Relaxed surfaces of LaSrSiO3N (Pnma)

Miller indices refer to the conventional cell with roughly a = 7.3 Å, b = 5.4 Å, c = 9.6 Å. A slab's termination, or an adsorbate's site, needn't be the most stable one. Unless it was free, the lattice is the bulk crystal's, which may come from another functional.

A (001) slab (8 La, 8 N, 24 O, 8 Si and 8 Sr atoms), relaxed in r2SCAN:
56
Lattice="5.415 0 0 0 7.3254 0 0 0 33.4798" pbc="T T F"
La 4.061 6.968 8.022
O 0.009 4.939 8.269
O 2.699 4.939 8.269
N 1.354 0.028 8.625
O 4.061 1.976 8.592
Sr 1.354 2.618 8.636
Si 1.354 5.675 8.813
Si 4.061 1.599 10.201
Sr 4.061 4.648 10.432
N 4.061 7.251 10.423
O 1.354 5.179 10.454
O 2.732 2.329 10.857
O 5.39 2.329 10.857
La 1.354 0.126 11.263
La 1.354 3.828 12.621
O 2.711 6.106 13.016
O 5.411 6.106 13.016
Sr 4.061 1.17 13.429
N 4.061 3.727 13.393
O 1.354 1.533 13.464
Si 4.061 5.387 13.612
Si 1.354 2.034 15.065
N 1.354 3.698 15.239
O 4.061 5.87 15.224
Sr 1.354 6.256 15.232
O 0.008 1.326 15.691
O 2.7 1.326 15.691
La 4.061 3.582 16.062
La 4.061 7.245 17.418
O 0.008 4.988 17.788
O 2.7 4.988 17.788
N 1.354 0.035 18.24
Sr 1.354 2.594 18.248
O 4.061 2.207 18.255
Si 1.354 5.697 18.415
Si 4.061 1.724 19.868
O 1.354 5.195 20.016
N 4.061 0.064 20.087
Sr 4.061 4.833 20.051
O 2.711 2.443 20.464
O 5.411 2.443 20.464
La 1.354 0.165 20.859
La 1.354 3.788 22.217
O 2.732 5.992 22.623
O 5.39 5.992 22.623
Sr 4.061 0.986 23.048
O 1.354 1.516 23.026
N 4.061 3.588 23.057
Si 4.061 5.261 23.279
Si 1.354 2.012 24.667
Sr 1.354 6.28 24.844
N 1.354 3.691 24.855
O 4.061 5.639 24.888
O 0.009 1.276 25.211
O 2.699 1.276 25.211
La 4.061 3.305 25.458

A (101) slab (8 La, 8 N, 24 O, 8 Si and 8 Sr atoms), relaxed in r2SCAN:
56
Lattice="5.415 0 0 0 12.0814 0 0 0 26.9006" pbc="T T F"
O 2.746 11.871 8
O 5.376 11.871 8
Sr 4.061 5.26 8.102
O 1.354 5.593 8.265
Si 1.354 11.711 8.797
Sr 4.061 10.048 8.976
La 4.061 1.295 9.334
O 1.354 10.032 9.28
O 2.738 3.637 9.43
O 5.384 3.637 9.43
Si 1.354 4.508 9.554
N 4.061 7.097 9.77
La 1.354 7.52 9.782
N 1.354 0.613 10.189
N 1.354 5.381 11.019
N 4.061 11.319 11.156
Si 4.061 7.685 11.374
La 4.061 4.514 11.518
O 4.061 2.019 11.735
O 0.01 8.542 11.683
O 2.698 8.542 11.683
La 1.354 10.827 11.666
Sr 1.354 2.238 12.018
Si 4.061 0.442 12.311
O 4.061 6.585 12.634
Sr 1.354 6.8 13.16
O 2.73 0.386 13.288
O 5.393 0.386 13.288
O 0.022 4.055 13.613
O 2.685 4.055 13.613
Sr 4.061 9.723 13.741
O 1.354 9.938 14.267
Si 1.354 3.999 14.59
Sr 4.061 2.203 14.882
O 1.354 2.423 15.165
La 4.061 5.696 15.234
O 2.717 7.981 15.217
O 5.405 7.981 15.217
La 1.354 12.009 15.382
Si 1.354 8.838 15.526
N 1.354 5.204 15.744
N 4.061 11.142 15.882
N 4.061 3.828 16.712
La 4.061 9.003 17.118
N 1.354 9.426 17.13
Si 4.061 12.015 17.347
O 0.031 0.805 17.471
O 2.677 0.805 17.471
La 1.354 3.147 17.566
O 4.061 6.491 17.621
Sr 1.354 6.475 17.924
Si 4.061 4.812 18.103
O 4.061 10.93 18.636
Sr 1.354 11.263 18.798
O 0.039 4.652 18.9
O 2.669 4.652 18.9

A (010) slab (8 La, 8 N, 24 O, 8 Si and 8 Sr atoms), relaxed in r2SCAN:
56
Lattice="7.3254 0 0 0 9.6073 0 0 0 26.4535" pbc="T T F"
O 0.957 6.017 7.85
O 4.62 8.394 7.85
Sr 5.893 6.331 8.41
Sr 2.23 8.08 8.41
Si 1.795 5.342 9.058
N 3.496 5.543 9.072
N 7.158 8.868 9.072
Si 5.458 9.069 9.058
O 5.096 1.07 9.271
O 1.433 3.734 9.271
La 0.099 1.652 9.538
La 3.761 3.152 9.538
O 2.386 1.322 10.536
O 6.049 3.482 10.536
O 1.269 6.135 10.45
O 4.932 8.276 10.45
La 3.513 6.574 11.67
La 7.176 7.837 11.67
N 0.016 0.88 11.808
N 3.679 3.924 11.808
Si 1.685 0.683 11.895
Sr 4.74 0.835 11.925
Sr 1.078 3.969 11.925
Si 5.348 4.121 11.895
O 5.815 5.714 11.944
O 2.153 8.697 11.944
O 2.371 1.348 13.227
O 6.034 3.455 13.227
O 1.292 6.152 13.226
O 4.955 8.259 13.226
O 5.173 0.911 14.509
O 1.51 3.893 14.509
Sr 6.248 5.638 14.528
Sr 2.585 8.773 14.528
Si 1.978 5.486 14.559
N 3.646 5.684 14.645
N 7.309 8.727 14.645
Si 5.64 8.925 14.559
La 0.15 1.771 14.784
La 3.812 3.033 14.784
O 1.277 6.126 15.917
O 4.939 8.285 15.917
O 2.394 1.332 16.003
O 6.056 3.472 16.003
La 3.564 6.456 16.915
La 7.227 7.955 16.915
O 5.892 5.873 17.182
O 2.229 8.538 17.182
Si 1.868 0.539 17.395
N 0.167 0.739 17.382
N 3.83 4.064 17.382
Si 5.53 4.265 17.395
Sr 5.095 1.528 18.043
Sr 1.433 3.276 18.043
O 2.705 1.213 18.603
O 6.368 3.591 18.603
